Relaxed structures: Fm-3m SrF2(110) on P3221 SiO2(01-11)

4 cells of SrF2(110) on 3 of SiO2(01-11), with [1-12] along [1-213]; the film is strained by +3.4% and +2.6% in the plane and −2.5% along its normal. The learned potential PET-MAD placed the film on the substrate, for up to three pairs of terminations. DFT then relaxed up to 6 Å on each side of the interface, with the rest of the substrate held and the rest of the film rigid, and the same atoms of each slab alone.

The interface (72 F, 108 O, 54 Si and 36 Sr atoms), relaxed in r2SCAN+rVV10:
270
Lattice="-2.437 6.8404 0 -12.185 -6.8404 0 0 0 50.4" pbc="T T F"
O -13.514 -1.362 6.906
O -8.64 -1.362 6.906
O -3.766 -1.362 6.906
O -10.377 -3.368 7.705
O -7.94 3.472 7.705
O -3.065 3.472 7.705
Si -9.454 -2.025 8.02
Si -4.58 -2.025 8.02
Si -2.143 4.815 8.02
O -12.298 -5.225 8.17
O -9.861 1.616 8.17
O -4.987 1.616 8.17
Si -10.875 -4.575 8.59
Si -8.438 2.265 8.59
Si -3.564 2.265 8.59
O -12.319 0.99 8.719
O -7.445 0.99 8.719
O -2.571 0.99 8.719
O -10.539 -0.976 8.809
O -5.665 -0.976 8.809
O -3.228 5.864 8.809
Si -10.815 0.562 8.875
Si -5.941 0.562 8.875
Si -1.067 0.562 8.875
O -13.479 -2.534 9.378
O -8.605 -2.534 9.378
O -6.168 4.306 9.378
O -11.085 -4.132 10.151
O -8.648 2.708 10.151
O -3.774 2.708 10.151
O -10.47 0.84 10.821
O -5.596 0.84 10.821
O -0.722 0.84 10.821
Si -13.465 -2.137 10.909
Si -8.591 -2.137 10.909
Si -6.154 4.703 10.909
O -12.473 -0.868 11.193
O -7.599 -0.867 11.193
O -2.725 -0.868 11.193
Si -12.012 -4.604 11.343
Si -9.575 2.236 11.343
Si -4.701 2.236 11.343
O -10.006 -1.704 11.544
O -5.132 -1.704 11.544
O -2.695 5.136 11.544
O -13.042 -3.454 11.772
O -8.168 -3.454 11.772
Si -11.025 -0.511 11.763
Si -6.151 -0.511 11.763
Si -1.277 -0.511 11.763
O -5.731 3.386 11.772
O -11.078 -4.918 12.599
O -8.641 1.922 12.599
O -3.767 1.922 12.599
O -11.078 -0.194 13.339
O -6.204 -0.194 13.339
O -1.33 -0.194 13.339
Si -11.053 -4.657 14.194
Si -8.616 2.183 14.194
Si -3.742 2.183 14.194
O -12.947 -1.725 14.342
O -8.073 -1.725 14.342
O -3.199 -1.725 14.342
O -10.093 -3.396 14.515
O -7.656 3.445 14.515
O -2.782 3.444 14.515
Si -12.012 -0.438 14.63
Si -7.138 -0.438 14.63
Si -2.264 -0.438 14.63
O -12.53 -4.321 14.745
O -10.093 2.519 14.745
O -5.219 2.519 14.745
O -12.947 0.849 14.917
O -8.073 0.849 14.917
O -3.199 0.849 14.917
Si -13.49 -3.06 15.065
Si -8.616 -3.06 15.065
Si -6.179 3.78 15.065
O -11.078 -0.683 15.92
O -6.204 -0.683 15.92
O -1.33 -0.683 15.92
O -13.515 -2.799 16.661
O -8.641 -2.799 16.661
O -6.204 4.042 16.661
Si -11.053 -0.421 17.516
Si -6.179 -0.421 17.516
Si -1.305 -0.421 17.516
O -10.51 -4.33 17.664
O -8.073 2.51 17.664
O -3.199 2.51 17.664
O -10.093 0.84 17.836
O -5.219 0.84 17.836
O -0.345 0.84 17.836
Si -9.575 -3.043 17.951
Si -7.138 3.797 17.951
Si -2.264 3.797 17.951
O -12.53 -0.085 18.066
O -7.656 -0.085 18.066
O -2.782 -0.085 18.066
O -10.51 -1.756 18.238
O -5.636 -1.756 18.238
O -3.199 5.085 18.238
Si -11.053 -5.665 18.387
Si -8.616 1.176 18.387
Si -3.742 1.176 18.387
O -8.641 -3.287 19.242
O -6.204 3.553 19.242
O -1.33 3.553 19.242
O -11.078 -5.403 19.982
O -8.641 1.437 19.982
O -3.767 1.437 19.982
Si -8.598 -2.936 20.811
O -5.599 -0.11 20.78
O -0.873 -0.123 20.849
Si -6.197 3.787 20.846
Si -13.482 -3.035 20.85
O -7.599 -1.722 21.015
Si -12.091 -5.726 21.2
O -12.471 -1.822 21.227
O -10.54 -0.055 21.185
Si -4.724 1.168 21.245
O -5.238 5.029 21.171
Si -9.482 1.141 21.314
O -5.249 -2.707 21.378
O -10.033 -2.637 21.431
O -2.766 4.177 21.39
O -12.946 -4.396 21.549
O -5.682 2.434 21.549
Si -6.133 -1.368 21.622
Si -3.771 5.415 21.715
O -8.033 -4.303 21.761
Si -11.057 -1.445 21.899
O -11.154 -6.167 22.43
O -8.422 0.947 22.473
O -3.88 0.849 22.571
O -6.194 -0.924 23.151
O -3.799 5.763 23.271
O -11.04 -1.277 23.491
Si -8.417 -4.056 23.579
O -8.109 -2.526 23.7
O -9.954 -4.352 23.801
Si -10.961 -5.63 23.933
Si -8.413 1.178 24.095
Si -3.638 1.218 24.126
O -2.633 2.491 24.139
O -9.954 1.704 24.34
Si -7.067 -1.447 24.447
O -7.413 2.382 24.372
O -5.575 4.245 24.439
O -12.337 -5.106 24.524
O -12.998 -2.514 24.592
Si -4.519 5.484 24.736
O -8.06 -0.186 24.826
Si -11.917 -1.309 24.918
O -12.75 0.113 24.867
O -4.974 1.671 24.926
Si -1.257 2.829 24.875
O -3.042 -0.015 24.96
Si -6.067 2.878 25.086
O -6.221 -2.11 25.542
O -3.532 5.222 25.898
O -11.29 -1.379 26.343
F -1.463 2.612 26.451
F -6.288 2.905 26.656
F -9.048 -3.437 27.609
Sr -11.487 0.995 27.565
F -9.218 1.803 27.648
F -6.713 -0.057 27.731
Sr -4.513 0.769 27.667
Sr -2.064 4.726 27.665
Sr -6.658 -2.555 27.801
F -13.796 0.202 27.793
F -4.353 -1.564 27.91
F -3.717 3.043 28.116
F -12.782 -3.256 29.359
Sr -10.282 -2.546 29.513
F -10.467 -0.058 29.475
F -2.921 0.295 29.457
Sr -7.966 0.877 29.536
Sr -5.438 4.225 29.539
F -10.335 -4.996 29.631
Sr -0.546 1.028 29.622
F -5.594 1.712 29.633
F -7.997 -1.654 29.687
F -7.862 3.385 29.715
F -3.147 5.376 29.688
F -11.595 -1.679 31.528
F -4.206 -1.618 31.521
Sr -4.24 0.909 31.536
F -9.113 -3.382 31.569
Sr -6.68 -2.51 31.597
F -6.656 0.017 31.589
F -13.967 0.076 31.561
Sr -11.558 0.899 31.565
F -9.201 1.733 31.565
F -1.783 1.843 31.57
F -4.197 3.443 31.575
Sr -1.82 4.355 31.558
F -10.362 -5.061 33.544
F -12.75 -3.375 33.545
Sr -10.338 -2.508 33.545
F -7.925 -1.641 33.544
F -10.313 0.045 33.545
F -3.002 0.045 33.545
Sr -7.901 0.912 33.545
Sr -0.59 0.912 33.545
F -5.488 1.779 33.544
F -7.876 3.465 33.545
Sr -5.464 4.332 33.545
F -3.051 5.199 33.544
F -9.095 -3.375 35.534
Sr -6.683 -2.508 35.534
F -11.58 -1.641 35.533
F -4.269 -1.641 35.533
F -13.969 0.045 35.534
F -6.658 0.045 35.534
Sr -11.557 0.912 35.534
Sr -4.246 0.912 35.534
F -9.143 1.779 35.533
F -1.832 1.779 35.533
F -4.221 3.465 35.534
Sr -1.809 4.332 35.534
F -10.362 -5.061 37.523
F -12.75 -3.375 37.524
Sr -10.338 -2.508 37.524
F -7.925 -1.641 37.523
F -10.313 0.045 37.524
F -3.002 0.045 37.524
Sr -7.901 0.912 37.524
Sr -0.59 0.912 37.524
F -5.488 1.779 37.523
F -7.876 3.465 37.524
Sr -5.464 4.332 37.524
F -3.051 5.199 37.523
F -9.097 -3.375 39.524
Sr -6.682 -2.508 39.485
F -11.572 -1.644 39.525
F -4.261 -1.644 39.525
F -13.971 0.045 39.524
F -6.66 0.045 39.524
Sr -11.557 0.912 39.485
Sr -4.245 0.912 39.485
F -9.135 1.776 39.525
F -1.824 1.776 39.525
F -4.223 3.465 39.524
Sr -1.808 4.332 39.485
F -10.363 -5.059 41.476
F -12.748 -3.379 41.476
F -7.926 -1.639 41.476
F -10.311 0.042 41.476
F -3 0.042 41.476
F -5.489 1.781 41.476
F -7.874 3.462 41.476
F -3.052 5.202 41.476
Sr -10.339 -2.51 41.58
Sr -7.903 0.91 41.58
Sr -0.592 0.91 41.58
Sr -5.466 4.33 41.58
Sr -6.683 -2.511 43.325
Sr -11.557 0.909 43.325
Sr -4.246 0.909 43.325
Sr -1.809 4.329 43.325
F -9.006 -3.437 43.457
F -11.666 -1.582 43.456
F -4.355 -1.581 43.456
F -13.88 -0.017 43.457
F -6.569 -0.016 43.457
F -9.229 1.839 43.456
F -1.918 1.839 43.456
F -4.132 3.404 43.457

The strained slab of Fm-3m SrF2(110) alone (72 F and 36 Sr atoms), relaxed in r2SCAN+rVV10:
108
Lattice="-2.437 6.8404 0 -12.185 -6.8404 0 0 0 30.24" pbc="T T F"
F -9.172 -3.395 7.2
F -11.832 -1.542 7.197
F -4.522 -1.538 7.198
F -14.046 0.025 7.196
F -6.736 0.027 7.199
F -9.395 1.882 7.198
F -2.087 1.88 7.2
F -4.3 3.447 7.199
Sr -6.849 -2.468 7.33
Sr -11.722 0.951 7.329
Sr -4.413 0.952 7.33
Sr -1.975 4.373 7.329
Sr -10.505 -2.466 9.071
Sr -8.069 0.954 9.073
Sr -0.758 0.953 9.074
Sr -5.632 4.374 9.073
F -10.53 -5.016 9.179
F -12.913 -3.335 9.179
F -8.092 -1.596 9.179
F -10.477 0.083 9.179
F -3.168 0.083 9.18
F -5.656 1.825 9.178
F -8.04 3.505 9.178
F -3.219 5.245 9.179
F -9.266 -3.332 11.132
F -11.741 -1.6 11.132
F -4.431 -1.6 11.133
F -14.139 0.089 11.134
F -6.829 0.089 11.133
F -9.304 1.821 11.132
F -1.993 1.821 11.133
F -4.392 3.509 11.132
Sr -6.851 -2.466 11.172
Sr -11.725 0.954 11.172
Sr -4.414 0.954 11.172
Sr -1.977 4.374 11.172
F -10.53 -5.018 13.132
F -12.919 -3.332 13.133
Sr -10.507 -2.465 13.133
F -8.093 -1.597 13.132
F -10.482 0.088 13.133
F -3.171 0.089 13.133
Sr -8.069 0.955 13.133
Sr -0.758 0.955 13.133
F -5.656 1.823 13.132
F -8.045 3.509 13.133
Sr -5.633 4.375 13.133
F -3.219 5.243 13.132
F -9.263 -3.332 15.122
Sr -6.851 -2.465 15.122
F -11.749 -1.597 15.121
F -4.438 -1.597 15.121
F -14.137 0.088 15.122
F -6.826 0.088 15.122
Sr -11.725 0.955 15.122
Sr -4.414 0.955 15.122
F -9.312 1.823 15.121
F -2.001 1.823 15.121
F -4.389 3.509 15.122
Sr -1.977 4.375 15.122
F -10.53 -5.018 17.11
F -12.919 -3.332 17.111
Sr -10.507 -2.465 17.111
F -8.093 -1.597 17.11
F -10.482 0.088 17.111
F -3.171 0.089 17.111
Sr -8.069 0.955 17.111
Sr -0.758 0.955 17.111
F -5.656 1.823 17.11
F -8.045 3.509 17.111
Sr -5.633 4.375 17.111
F -3.219 5.243 17.11
F -9.265 -3.332 19.111
Sr -6.851 -2.465 19.072
F -11.74 -1.601 19.112
F -4.429 -1.601 19.112
F -14.139 0.088 19.111
F -6.828 0.088 19.111
Sr -11.725 0.955 19.072
Sr -4.414 0.956 19.072
F -9.303 1.819 19.112
F -1.992 1.819 19.112
F -4.391 3.508 19.111
Sr -1.977 4.376 19.072
F -10.532 -5.016 21.064
F -12.916 -3.335 21.064
F -8.095 -1.596 21.064
F -10.479 0.085 21.064
F -3.168 0.085 21.064
F -5.658 1.825 21.064
F -8.042 3.505 21.064
F -3.221 5.245 21.064
Sr -10.508 -2.467 21.167
Sr -8.071 0.953 21.167
Sr -0.76 0.953 21.167
Sr -5.634 4.374 21.167
Sr -6.851 -2.468 22.912
Sr -11.725 0.952 22.912
Sr -4.414 0.952 22.912
Sr -1.977 4.372 22.912
F -9.174 -3.393 23.044
F -11.834 -1.538 23.044
F -4.523 -1.538 23.044
F -14.048 0.027 23.044
F -6.737 0.027 23.044
F -9.397 1.882 23.044
F -2.086 1.882 23.044
F -4.3 3.447 23.044
